Relaxed point defects in YAl7N8 (Cm)

Each is one defect in a periodic cell, named by the atoms that it adds and removes. Nearby atoms may have rearranged, and its site needn't be the most stable one. Unless it was free, the lattice is the bulk crystal's, which may come from another functional.

Ni in place of one Al atom (Al27N32NiY4, charge +2, atomic moments summing to 0.9 μB), loosely relaxed in r2SCAN:
64
Lattice="-5.0444 6.3776 5.5567 5.0444 6.3776 -5.5567 -5.1376 6.3776 -5.5599" pbc="T T T"
Y -0.141 12.814 -11.058
Al -0.057 11.088 -8.325
N -0.808 9.567 -7.568
Al -2.677 9.566 -7.405
N -0.568 12.742 -7.351
Al -2.547 12.753 -7.377
Al -2.766 15.933 -7.42
Y -0.05 9.578 -5.564
N -2.996 6.368 -5.523
Al -0.06 6.368 -5.473
N 1.964 6.395 -5.477
N -3.146 9.571 -5.491
N 2.154 9.561 -5.507
Al -5.108 9.654 -5.497
N -2.923 12.761 -5.523
N -3.123 15.937 -5.516
Al -5.152 15.953 -5.477
Al -2.557 7.944 -4.585
N -0.693 7.836 -4.492
Al 2.456 8.001 -4.506
N -5.754 11.084 -4.502
Al -2.535 11.185 -4.537
N -0.671 11.297 -4.459
Al -2.541 14.333 -4.526
N -5.769 14.489 -4.482
N -5.77 17.415 -4.494
N -5.795 8.242 -4.393
Al -0.045 4.805 -2.761
Al -0.069 7.934 -2.757
Al -5.082 11.199 -2.794
N -3.198 4.725 -2.721
N 1.887 4.819 -2.706
N 1.854 7.929 -2.701
Ni -5.162 8.001 -2.735
N -3.225 7.964 -2.71
N -3.187 11.141 -2.708
Al -0.033 11.202 -2.723
Al -5.124 14.378 -2.746
N -3.199 14.369 -2.712
N -5.868 9.559 -2.153
N -0.81 6.374 -2.041
N -0.729 12.763 -1.965
Al -2.475 3.171 -1.813
N -0.547 3.187 -1.791
Al -2.673 6.325 -1.816
Al -2.483 9.599 -1.787
N -0.565 9.554 -1.813
N -5.654 12.74 -1.804
Al -7.593 12.751 -1.813
Al -2.609 12.766 -1.829
Y 0.01 6.425 -0.056
Y -5.134 9.537 -0.062
N -2.945 9.567 0.044
Al -5.079 6.379 0.139
N -3.109 6.376 0.075
Al -2.5 4.78 1.019
Al -2.512 7.994 1.027
Al -2.523 11.134 1.023
Al -7.598 11.178 1.008
N -5.711 11.262 1.05
N -5.705 7.856 1.1
N -3.15 4.803 2.838
Al -5.053 7.947 2.831
N -3.143 7.943 2.85

Cr in place of one Al atom (Al27CrN32Y4, charge +3), loosely relaxed in r2SCAN:
64
Lattice="-5.0444 6.3776 5.5567 5.0444 6.3776 -5.5567 -5.1376 6.3776 -5.5599" pbc="T T T"
Al -0.06 11.067 -8.348
N -0.809 9.578 -7.556
Al -2.678 9.568 -7.407
Al -2.598 12.763 -7.378
N -0.602 12.864 -7.439
Al -2.787 15.932 -7.389
Y -0.024 9.566 -5.562
Y -5.14 12.757 -5.555
N -2.988 6.37 -5.52
Al -0.067 6.378 -5.455
N 1.964 6.388 -5.478
N 2.182 9.538 -5.498
Al -5.113 9.625 -5.503
N -3.162 9.57 -5.492
N -2.93 12.761 -5.531
Al -5.152 15.932 -5.469
N -3.123 15.944 -5.503
Al -2.55 7.955 -4.63
N -0.708 7.848 -4.474
Al 2.45 7.975 -4.516
Al -2.531 11.184 -4.547
N -0.665 11.297 -4.485
Al -2.548 14.333 -4.526
N -5.767 14.477 -4.474
N -5.77 17.407 -4.5
N -5.767 11.003 -4.447
N -5.728 8.137 -4.348
Al -5.072 11.192 -2.762
N -3.211 4.743 -2.703
Al -0.041 4.823 -2.735
N 1.89 4.824 -2.705
Al -0.073 7.941 -2.739
N 1.86 7.946 -2.71
Cr -5.121 7.999 -2.74
N -3.338 8.016 -2.72
N -3.186 11.14 -2.711
Al -0.03 11.198 -2.742
Al -5.125 14.382 -2.737
N -3.203 14.377 -2.711
N -5.795 9.46 -2.098
N -0.796 6.39 -1.997
N -0.745 12.755 -2.005
Al -2.471 3.165 -1.809
N -0.545 3.186 -1.786
Al -2.637 6.303 -1.789
Al -2.461 9.65 -1.759
N -0.564 9.566 -1.81
N -5.647 12.73 -1.792
Al -7.581 12.752 -1.814
Al -2.616 12.776 -1.837
Y -5.117 9.58 0.012
N -2.934 9.566 0.05
Y -0.031 12.759 -0.01
N -3.114 6.367 0.076
Al -5.075 6.4 0.169
Al -2.503 4.75 1.036
Al -2.503 7.995 1.033
Al -2.514 11.139 1.029
Al -7.6 11.186 1.022
N -5.712 7.868 1.097
N -5.726 11.295 1.09
Al -5.055 7.943 2.829
N -3.139 4.793 2.853
N -3.141 7.939 2.85

Cr in place of one Al atom (Al27CrN32Y4, charge +1, atomic moments summing to 1.8 μB), loosely relaxed in r2SCAN:
64
Lattice="-5.0444 6.3776 5.5567 5.0444 6.3776 -5.5567 -5.1376 6.3776 -5.5599" pbc="T T T"
Al -0.072 11.101 -8.311
N -0.81 9.568 -7.557
Al -2.68 9.565 -7.397
Al -2.551 12.746 -7.362
N -0.601 12.754 -7.367
Al -2.728 15.939 -7.393
Y 5.038 6.382 -5.561
Y -0.042 9.573 -5.559
N -2.961 6.373 -5.517
Al -0.067 6.377 -5.463
N 1.946 6.384 -5.482
Al -5.135 9.605 -5.482
N -3.156 9.569 -5.489
N 2.153 9.559 -5.507
N -2.943 12.758 -5.514
Al -5.16 15.945 -5.465
N -3.146 15.942 -5.496
Al -0.054 12.759 -5.435
Al -2.551 7.954 -4.561
N -0.685 7.843 -4.476
Al 2.497 7.988 -4.527
N -5.764 11.044 -4.479
Al -2.546 11.183 -4.536
N -0.678 11.293 -4.47
Al -2.548 14.333 -4.529
N -5.773 14.485 -4.473
N -5.77 17.413 -4.483
N -5.773 8.131 -4.448
Al -5.102 11.163 -2.762
N -3.204 4.745 -2.711
Al -0.041 4.816 -2.736
N 1.886 4.814 -2.705
Al -0.049 7.933 -2.741
N 1.882 7.936 -2.705
Cr -5.162 8.014 -2.74
N -3.221 8.001 -2.711
N -3.196 11.137 -2.706
Al -0.034 11.197 -2.737
Al -5.127 14.383 -2.739
N -3.202 14.377 -2.709
N -0.78 6.379 -2.008
N -5.854 9.557 -2.041
N -0.752 12.756 -1.997
Al -2.479 3.182 -1.809
N -0.553 3.187 -1.797
Al -2.644 6.355 -1.823
Al -2.475 9.588 -1.796
N -0.554 9.563 -1.808
N -5.647 12.747 -1.803
Al -7.577 12.753 -1.813
Al -2.624 12.763 -1.833
Y 0 6.395 -0.01
Y -5.099 9.573 0.005
N -2.915 9.569 0.046
N -3.113 6.375 0.073
Al -2.5 4.767 1.024
Al -2.508 7.991 1.028
Al -2.51 11.141 1.028
Al -7.597 11.178 1.022
N -5.716 7.854 1.09
N -5.722 11.288 1.083
N -3.15 4.804 2.848
Al -5.069 7.941 2.824
N -3.151 7.94 2.851

Cr in place of one Al atom (Al27CrN32Y4, charge -1, atomic moments summing to 3.3 μB), loosely relaxed in r2SCAN:
64
Lattice="-5.0444 6.3776 5.5567 5.0444 6.3776 -5.5567 -5.1376 6.3776 -5.5599" pbc="T T T"
Al -0.073 11.137 -8.289
N -0.811 9.574 -7.566
Al -2.697 9.594 -7.404
Al -2.531 12.761 -7.362
N -0.613 12.753 -7.357
Al -2.694 15.953 -7.387
Y -5.069 6.408 -5.562
N -3.257 9.73 -5.581
Al -0.072 6.333 -5.476
N 1.944 6.372 -5.502
Y -0.123 9.507 -5.528
Al -5.174 9.59 -5.477
N 2.086 9.558 -5.525
Y -5.131 12.739 -5.536
Al -0.075 12.741 -5.46
N -2.946 12.785 -5.512
N -3.171 15.928 -5.488
Al -5.163 15.954 -5.461
Cr -2.591 7.952 -4.512
Al 2.521 7.985 -4.538
N -5.781 8.119 -4.467
N -5.817 11.029 -4.466
Al -2.572 11.191 -4.546
N -0.694 11.282 -4.47
Al -2.549 14.345 -4.538
N -5.765 14.482 -4.475
N -5.743 17.441 -4.477
N -0.584 7.746 -4.435
N -3.196 4.77 -2.718
Al -0.036 4.812 -2.74
N 1.89 4.84 -2.731
Al -0.019 7.913 -2.713
N 1.902 7.944 -2.695
Al -5.14 8.024 -2.718
Al -5.135 11.124 -2.745
N -3.207 11.142 -2.709
Al -0.04 11.192 -2.738
Al -5.12 14.391 -2.742
N -3.2 14.382 -2.715
N -3.257 8.044 -2.508
N -0.759 6.358 -1.969
N -5.879 9.588 -1.993
N -0.754 12.753 -1.993
Al -7.561 12.737 -1.86
Al -2.507 3.196 -1.813
N -0.586 3.184 -1.816
Al -2.636 6.396 -1.814
Al -2.471 9.582 -1.785
N -0.547 9.564 -1.804
N -5.632 12.759 -1.84
Al -2.627 12.76 -1.832
N -7.942 12.637 -0.066
Y -5.041 9.532 -0.023
N -3.122 6.374 0.093
N -2.859 9.596 0.078
Al -2.542 4.751 1.012
Al -2.497 7.995 1.026
Al -7.572 11.155 1.004
Al -2.482 11.173 1.023
N -5.723 7.839 1.084
N -5.701 11.23 1.077
N -3.174 4.798 2.82
Al -5.087 7.941 2.818
N -3.16 7.952 2.841

Cr in place of one Al atom (Al27CrN32Y4, charge -3, atomic moments summing to 3.3 μB), loosely relaxed in r2SCAN:
64
Lattice="-5.0444 6.3776 5.5567 5.0444 6.3776 -5.5567 -5.1376 6.3776 -5.5599" pbc="T T T"
Al -0.069 11.131 -8.308
N -0.782 9.548 -7.643
Al -2.663 9.6 -7.432
Al -2.693 15.944 -7.357
N -0.619 12.716 -7.312
Al -2.532 12.758 -7.34
N -3.078 9.956 -5.641
Y -5.117 12.642 -5.56
Al -0.112 6.338 -5.496
N 1.903 6.336 -5.517
Y -5.073 6.492 -5.502
Al -5.028 9.416 -5.477
Y -0.274 9.57 -5.537
N 1.985 9.557 -5.536
N -2.938 12.842 -5.486
Al -5.161 15.944 -5.467
N -3.174 15.911 -5.466
Cr -2.699 8.07 -4.732
N -0.485 7.777 -4.47
Al 2.373 7.975 -4.52
N -5.79 10.927 -4.48
Al -2.511 11.287 -4.511
N -5.727 14.423 -4.522
Al -2.533 14.369 -4.52
N -5.736 17.42 -4.482
N -5.985 8.088 -4.354
N -0.65 11.363 -4.405
Al -0.048 4.823 -2.76
N 1.889 4.849 -2.757
Al -5.141 11.098 -2.756
Al -5.103 14.364 -2.771
N -3.204 4.767 -2.72
Al -0.042 7.926 -2.726
Al -5.18 8.007 -2.703
N -3.205 11.153 -2.7
Al -0.01 11.211 -2.697
N -3.186 14.377 -2.704
N 1.86 7.937 -2.628
N -3.316 8.024 -2.482
N -0.781 6.373 -1.993
N -0.748 12.761 -1.955
N -5.879 9.588 -1.945
N -5.637 12.744 -1.872
Al -2.524 3.207 -1.783
N -0.612 3.242 -1.835
Al -2.653 6.4 -1.837
Al -2.475 9.557 -1.827
N -0.554 9.572 -1.813
Al -7.568 12.741 -1.837
Al -2.617 12.759 -1.808
N -7.955 12.529 -0.076
Y -5.001 9.53 0.006
Al -5.075 6.389 0.132
N -3.087 6.351 0.087
N -2.817 9.584 0.063
Al -2.529 4.691 1.004
Al -2.458 7.971 0.997
Al -7.589 11.133 1.002
Al -2.46 11.18 1.003
N -5.699 7.861 1.134
N -5.713 11.23 1.068
N -3.15 4.782 2.821
N -3.121 7.956 2.793
Al -5.053 7.972 2.904

Cr in place of one Al atom (Al27CrN32Y4, charge -2, atomic moments summing to 3.8 μB), loosely relaxed in r2SCAN:
64
Lattice="-5.0444 6.3776 5.5567 5.0444 6.3776 -5.5567 -5.1376 6.3776 -5.5599" pbc="T T T"
Al -0.07 11.132 -8.296
N -0.812 9.568 -7.599
Al -2.696 9.597 -7.416
N -0.624 12.734 -7.351
Al -2.532 12.753 -7.354
Al -2.695 15.95 -7.373
N -3.273 9.818 -5.63
Y -5.126 12.722 -5.553
Al -0.059 6.323 -5.486
N 1.957 6.349 -5.513
Y -5.042 6.458 -5.516
Y -0.195 9.531 -5.525
Al -5.171 9.586 -5.465
N 2.043 9.57 -5.532
Al -0.067 12.748 -5.455
N -2.944 12.789 -5.501
N -3.174 15.906 -5.478
Al -5.161 15.954 -5.463
Cr -2.562 8.032 -4.555
N -0.44 7.75 -4.46
Al 2.449 7.99 -4.539
N -5.828 11.032 -4.464
Al -2.565 11.189 -4.534
Al -2.547 14.343 -4.535
N -5.752 14.465 -4.485
N -5.729 17.446 -4.483
N -5.859 8.148 -4.449
N -0.691 11.319 -4.443
Al -0.039 4.81 -2.751
N -3.197 4.757 -2.715
N 1.888 4.843 -2.749
Al -0.012 7.915 -2.722
N 1.906 7.937 -2.663
Al -5.155 8.022 -2.727
Al -5.143 11.125 -2.746
N -3.214 11.145 -2.702
Al -0.032 11.198 -2.721
Al -5.117 14.382 -2.744
N -3.194 14.371 -2.71
N -3.31 8.021 -2.445
N -0.77 6.36 -1.984
N -5.885 9.595 -1.986
N -0.735 12.762 -1.967
Al -2.519 3.192 -1.8
N -0.596 3.185 -1.815
Al -2.649 6.395 -1.822
Al -2.466 9.557 -1.82
N -0.54 9.562 -1.803
Al -7.563 12.732 -1.838
N -5.633 12.756 -1.844
Al -2.609 12.752 -1.823
N -7.951 12.573 -0.066
Y -5.01 9.525 -0.037
N -3.118 6.367 0.099
N -2.83 9.589 0.071
Al -2.555 4.741 1.014
Al -2.485 7.987 1.023
Al -7.576 11.139 1
Al -2.464 11.171 1.01
N -5.718 7.851 1.086
N -5.697 11.213 1.067
N -3.171 4.79 2.823
Al -5.084 7.943 2.824
N -3.159 7.95 2.837

Cr in place of one Al atom (Al27CrN32Y4, atomic moments summing to 2.6 μB), loosely relaxed in r2SCAN:
64
Lattice="-5.0444 6.3776 5.5567 5.0444 6.3776 -5.5567 -5.1376 6.3776 -5.5599" pbc="T T T"
Al -0.078 11.137 -8.291
N -0.798 9.573 -7.551
Al -2.676 9.577 -7.404
Al -2.534 12.758 -7.363
N -0.61 12.759 -7.361
Al -2.694 15.95 -7.395
Al -0.086 6.35 -5.484
N 1.921 6.386 -5.49
Y -0.065 9.533 -5.541
Al -5.169 9.573 -5.475
N -3.18 9.626 -5.518
N 2.129 9.559 -5.518
Al -0.073 12.75 -5.463
Y -5.139 12.753 -5.546
N -2.952 12.767 -5.512
Al -5.168 15.949 -5.457
N -3.168 15.941 -5.491
N -0.698 7.792 -4.462
Cr -2.608 7.952 -4.513
Al 2.548 7.984 -4.538
N -5.746 8.093 -4.479
N -5.785 11.025 -4.478
Al -2.555 11.189 -4.532
N -0.682 11.28 -4.48
Al -2.554 14.339 -4.536
N -5.772 14.484 -4.469
N -5.767 17.425 -4.47
N -3.198 4.768 -2.714
Al -0.035 4.814 -2.74
N 1.889 4.825 -2.708
Al -0.044 7.931 -2.718
N 1.881 7.944 -2.715
Al -5.14 8.016 -2.721
Al -5.129 11.122 -2.748
N -3.204 11.14 -2.707
Al -0.039 11.196 -2.744
Al -5.118 14.39 -2.741
N -3.199 14.386 -2.712
N -3.235 8.04 -2.57
N -0.762 6.37 -1.989
N -5.875 9.578 -2.006
N -0.766 12.754 -2.004
Al -7.558 12.745 -1.858
Al -2.488 3.195 -1.814
N -0.563 3.189 -1.808
Al -2.633 6.381 -1.807
Al -2.475 9.591 -1.78
N -0.552 9.571 -1.805
N -5.637 12.755 -1.831
Al -2.638 12.763 -1.832
Y -5.067 9.544 -0.017
Y -10.154 12.743 -0.019
N -7.957 12.697 -0.029
N -3.117 6.377 0.086
N -2.884 9.589 0.072
Al -2.517 4.76 1.017
Al -2.504 7.997 1.028
Al -7.58 11.157 1.017
Al -2.504 11.164 1.03
N -5.727 7.84 1.085
N -5.711 11.258 1.078
N -3.167 4.807 2.829
Al -5.085 7.941 2.817
N -3.158 7.949 2.849

Cr in place of one Al atom (Al27CrN32Y4, charge +2, atomic moments summing to 0.9 μB), loosely relaxed in r2SCAN:
64
Lattice="-5.0444 6.3776 5.5567 5.0444 6.3776 -5.5567 -5.1376 6.3776 -5.5599" pbc="T T T"
Al -0.068 11.087 -8.338
N -0.807 9.576 -7.562
Al -2.677 9.568 -7.406
Al -2.572 12.758 -7.377
N -0.589 12.812 -7.405
Al -2.756 15.933 -7.398
Y 5.016 6.39 -5.564
Y -0.035 9.567 -5.562
N -2.982 6.372 -5.523
Al -0.066 6.377 -5.465
N 1.952 6.386 -5.486
N 2.163 9.548 -5.509
Al -5.121 9.613 -5.496
N -3.156 9.57 -5.496
N -2.934 12.76 -5.529
Al -5.153 15.94 -5.478
N -3.132 15.943 -5.506
Al -2.552 7.951 -4.596
N -0.697 7.842 -4.479
Al 2.474 7.981 -4.527
N -5.766 11.018 -4.462
Al -2.534 11.184 -4.546
N -0.668 11.298 -4.484
Al -2.547 14.334 -4.533
N -5.768 14.481 -4.482
N -5.77 17.409 -4.501
N -5.759 8.148 -4.39
Al -5.085 11.178 -2.763
N -3.208 4.744 -2.712
Al -0.04 4.82 -2.742
N 1.892 4.822 -2.712
Al -0.061 7.938 -2.745
N 1.87 7.94 -2.715
Cr -5.135 8.005 -2.739
N -3.281 8.01 -2.725
N -3.189 11.141 -2.714
Al -0.032 11.198 -2.742
Al -5.125 14.384 -2.745
N -3.202 14.377 -2.717
N -5.835 9.507 -2.091
N -0.788 6.385 -2.007
N -0.746 12.758 -2.003
Al -2.473 3.173 -1.813
N -0.545 3.189 -1.796
Al -2.64 6.329 -1.813
Al -2.475 9.614 -1.783
N -0.565 9.563 -1.816
N -5.651 12.74 -1.803
Al -7.585 12.751 -1.817
Al -2.619 12.77 -1.84
Y 0.001 6.381 -0.009
Y -5.116 9.573 -0.01
N -2.932 9.568 0.044
Al -5.086 6.396 0.139
N -3.11 6.371 0.067
Al -2.505 4.755 1.025
Al -2.506 7.995 1.024
Al -2.513 11.14 1.019
Al -7.602 11.183 1.016
N -5.712 7.865 1.091
N -5.724 11.289 1.079
N -3.145 4.798 2.844
Al -5.059 7.944 2.823
N -3.143 7.942 2.845
